Relaxed crystal structures

Cu2B2Se3S (C2), relaxed in HSE06:
{"group": "C2", "cell": {"a": 10.669, "b": 5.303, "c": 5.204, "beta": 118.16}, "sites": [["Cu", "4c", 0.1172, 0, 0.8554], ["B", "4c", 0.1214, 0.4784, 0.3816], ["Se", "2a", 0, 0.6794, 0], ["Se", "4c", 0.2497, 0.2332, 0.2983], ["S", "2b", 0, 0.2948, 0.5]]}

Cu2B2Te3S (C2), relaxed in HSE06:
{"group": "C2", "cell": {"a": 11.348, "b": 5.648, "c": 5.468, "beta": 116.62}, "sites": [["Cu", "4c", 0.1116, 0, 0.8399], ["B", "4c", 0.1162, 0.4514, 0.3924], ["Te", "2a", 0, 0.6662, 0], ["Te", "4c", 0.2504, 0.2174, 0.286], ["S", "2b", 0, 0.2753, 0.5]]}

Cu2B2TeSe3 (C2), relaxed in HSE06:
{"group": "C2", "cell": {"a": 11.378, "b": 5.368, "c": 5.5, "beta": 120.39}, "sites": [["Cu", "4c", 0.1333, 0, 0.8925], ["B", "4c", 0.129, 0.5269, 0.3673], ["Se", "2a", 0, 0.7238, 0], ["Se", "4c", 0.2493, 0.2697, 0.3044], ["Te", "2b", 0, 0.3096, 0.5]]}

Ag2B2Se3S (C2), relaxed in HSE06:
{"group": "C2", "cell": {"a": 10.41, "b": 5.8, "c": 5.627, "beta": 120.64}, "sites": [["Ag", "4c", 0.1142, 0, 0.8665], ["B", "4c", 0.1212, 0.4762, 0.3818], ["Se", "2a", 0, 0.6411, 0], ["Se", "4c", 0.2539, 0.2329, 0.3325], ["S", "2b", 0, 0.3207, 0.5]]}

Ag2B2Te3S (C2), relaxed in HSE06:
{"group": "C2", "cell": {"a": 11.003, "b": 6.168, "c": 5.843, "beta": 118.07}, "sites": [["Ag", "4c", 0.1069, 0, 0.8649], ["B", "4c", 0.1155, 0.4521, 0.3932], ["Te", "2a", 0, 0.6273, 0], ["Te", "4c", 0.2574, 0.2215, 0.3199], ["S", "2b", 0, 0.2975, 0.5]]}

Ag2B2TeSe3 (C2), relaxed in HSE06:
{"group": "C2", "cell": {"a": 11.405, "b": 5.767, "c": 6.021, "beta": 125.37}, "sites": [["Ag", "4c", 0.1368, 0, 0.8734], ["B", "4c", 0.1296, 0.543, 0.3673], ["Se", "2a", 0, 0.7189, 0], ["Se", "4c", 0.2392, 0.2793, 0.3249], ["Te", "2b", 0, 0.3611, 0.5]]}
